Relaxed structures: R-3c Al2O3(01-12) on P42/mnm MgTa2O6(101)

2 cells of Al2O3(01-12) on 1 of MgTa2O6(101), with [2-1-10] along [010]; the film is strained by +0.8% and −0.9% in the plane and +0.3% along its normal. The learned potential PET-MAD placed the film on the substrate, for up to three pairs of terminations. DFT then relaxed up to 6 Å on each side of the interface, with the rest of the substrate held and the rest of the film rigid, and the same atoms of each slab alone.

The strained slab of R-3c Al2O3(01-12) alone (40 Al and 60 O atoms), relaxed in r2SCAN+rVV10:
100
Lattice="4.7057 0 0 0 10.3119 0 0 0 30.24" pbc="T T F"
O 0.983 2.084 7.13
O 0.148 4.662 7.13
O 0.982 7.24 7.13
O 0.148 9.817 7.13
Al 4.225 1.176 7.535
Al 1.611 3.754 7.535
Al 4.225 6.332 7.535
Al 1.611 8.91 7.535
O 2.66 0.095 8.056
O 3.176 2.673 8.056
O 2.66 5.252 8.056
O 3.176 7.83 8.056
Al 1.761 1.55 8.822
Al 4.076 4.128 8.822
Al 1.761 6.706 8.822
Al 4.076 9.284 8.823
O 0.118 0.799 9.269
O 1.012 3.377 9.269
O 0.118 5.955 9.269
O 1.012 8.533 9.269
O 2.471 1.636 10.546
O 3.365 4.213 10.546
O 2.471 6.791 10.546
O 3.365 9.37 10.546
Al 4.096 0.854 10.937
Al 1.739 3.432 10.937
Al 4.096 6.01 10.937
Al 1.739 8.587 10.937
O 0.297 2.311 11.65
O 0.833 4.889 11.65
O 0.297 7.467 11.65
O 0.833 10.045 11.65
Al 1.739 1.191 12.345
Al 4.097 3.769 12.344
Al 1.739 6.347 12.345
Al 4.097 8.925 12.344
O 3.372 0.411 12.699
O 2.463 2.989 12.7
O 3.372 5.567 12.699
O 2.463 8.145 12.7
O 1.019 1.275 14.049
O 0.11 3.853 14.048
O 1.019 6.431 14.049
O 0.11 9.009 14.048
Al 4.092 0.494 14.403
Al 1.743 3.073 14.403
Al 4.092 5.65 14.403
Al 1.743 8.229 14.403
O 3.186 1.954 15.114
O 2.65 4.532 15.114
O 3.186 7.11 15.114
O 2.65 9.688 15.114
Al 1.744 0.836 15.825
Al 4.092 3.414 15.826
Al 1.744 5.991 15.825
Al 4.092 8.569 15.826
O 0.11 0.055 16.181
O 1.019 2.633 16.18
O 0.11 5.211 16.181
O 1.019 7.789 16.18
O 2.463 0.92 17.528
O 3.372 3.498 17.529
O 2.463 6.076 17.528
O 3.372 8.654 17.529
Al 4.096 0.14 17.884
Al 1.739 2.717 17.884
Al 4.096 5.295 17.884
Al 1.739 7.873 17.884
O 0.297 1.599 18.595
O 0.833 4.177 18.595
O 0.297 6.755 18.595
O 0.833 9.333 18.595
Al 1.738 0.48 19.303
Al 4.098 3.058 19.303
Al 1.738 5.636 19.303
Al 4.098 8.214 19.303
O 2.474 2.274 19.686
O 3.363 4.852 19.687
O 2.474 7.43 19.686
O 3.363 10.008 19.687
O 1.008 0.537 20.967
O 0.12 3.115 20.967
O 1.008 5.693 20.967
O 0.12 8.271 20.967
Al 1.761 2.363 21.412
Al 4.073 4.94 21.413
Al 1.761 7.519 21.412
Al 4.073 10.096 21.413
O 3.175 1.235 22.187
O 2.659 3.814 22.185
O 3.175 6.391 22.187
O 2.659 8.97 22.185
Al 1.609 0.157 22.7
Al 4.226 2.734 22.7
Al 1.609 5.313 22.7
Al 4.226 7.89 22.7
O 0.982 1.825 23.109
O 0.146 4.402 23.109
O 0.982 6.981 23.109
O 0.146 9.558 23.109
